Relaxed point defects in Mo2NiPt3 (Pmmm)

Each is one defect in a periodic cell, named by the atoms that it adds and removes. Nearby atoms may have rearranged, and its site needn't be the most stable one. Unless it was free, the lattice is the bulk crystal's, which may come from another functional.

One Ni vacancy (Mo16Ni7Pt24), relaxed in r2SCAN:
47
Lattice="-5.476 0 -7.7179 -5.476 0 7.7179 5.476 8.1879 0" pbc="T T T"
Pt -4.115 1.411 -5.913
Pt -1.37 6.802 -5.851
Mo -5.476 0.001 -3.869
Mo -2.738 0.009 -3.859
Pt -5.476 2.744 -3.884
Pt -2.738 2.744 -3.859
Pt -2.738 5.409 -3.859
Pt 0 5.424 -3.847
Pt -6.844 1.392 -1.854
Pt -4.108 1.392 -1.854
Pt -4.106 6.802 -1.867
Pt -1.37 6.804 -1.855
Pt 1.37 6.804 -1.855
Pt -1.361 1.411 -1.805
Mo -6.788 4.092 -1.843
Mo -4.164 4.092 -1.843
Mo -1.31 4.09 -1.798
Mo 1.31 4.09 -1.798
Mo -8.219 0 0
Mo -5.476 0.011 0
Mo -2.733 0 0
Ni -8.198 2.817 0
Ni -5.476 2.801 0
Ni -2.754 2.817 0
Ni -5.476 5.412 0
Ni -2.745 5.369 0
Ni 0 5.413 0
Ni 2.745 5.369 0
Mo -5.476 8.138 0
Pt -1.361 1.411 1.805
Mo -6.788 4.092 1.843
Mo -4.164 4.092 1.843
Mo -1.31 4.09 1.798
Mo 1.31 4.09 1.798
Pt -6.844 1.392 1.854
Pt -4.108 1.392 1.854
Pt -4.106 6.802 1.867
Pt -1.37 6.804 1.855
Pt 1.37 6.804 1.855
Pt 0 5.424 3.847
Mo -5.476 0.001 3.869
Mo -2.738 0.009 3.859
Pt -5.476 2.744 3.884
Pt -2.738 2.744 3.859
Pt -2.738 5.409 3.859
Pt -4.115 1.411 5.913
Pt -1.37 6.802 5.851
